Relaxed crystal structures

Li3Cu7P4 (C2/m), relaxed in r2SCAN:
{"group": "C2/m", "cell": {"a": 13.97, "b": 3.783, "c": 8.546, "beta": 124.13}, "sites": [["Li", "2a", 0, 0, 0], ["Li", "4i", 0.3149, 0, 0.3167], ["Cu", "2c", 0, 0, 0.5], ["Cu", "4i", 0.1629, 0, 0.4168], ["Cu", "4i", 0.3095, 0, 0.9776], ["Cu", "4i", 0.4919, 0, 0.7237], ["P", "4i", 0.1083, 0, 0.8165], ["P", "4i", 0.3287, 0, 0.7268]]}

Li3Cu7P4 (R3m), relaxed in r2SCAN:
{"group": "R3m", "cell": {"a": 7.89, "c": 9.983}, "sites": [["P", "3a", 0, 0, 0], ["P", "9b", 0.1735, 0.8265, 0.3365], ["Cu", "3a", 0, 0, 0.767], ["Cu", "9b", 0.8883, 0.1117, 0.4402], ["Cu", "9b", 0.1718, 0.8282, 0.5888], ["Li", "9b", 0.8676, 0.1324, 0.178]]}

YCu4P2 (P42/mnm), relaxed in r2SCAN:
{"group": "P4_2/mnm", "cell": {"a": 7.209, "c": 3.779}, "sites": [["Y", "2a", 0, 0, 0], ["Cu", "8i", 0.164, 0.5839, 0], ["P", "4f", 0.2869, 0.2869, 0]]}

ScCu4P2 (P42/mnm), relaxed in r2SCAN:
{"group": "P4_2/mnm", "cell": {"a": 7.085, "c": 3.695}, "sites": [["Sc", "2a", 0, 0, 0], ["Cu", "8i", 0.1649, 0.5863, 0], ["P", "4f", 0.2914, 0.2914, 0]]}

CaCu4P2 (P42/mnm), relaxed in r2SCAN:
{"group": "P4_2/mnm", "cell": {"a": 7.256, "c": 3.769}, "sites": [["Ca", "2a", 0, 0, 0], ["Cu", "8i", 0.1639, 0.5834, 0], ["P", "4f", 0.2805, 0.2805, 0]]}
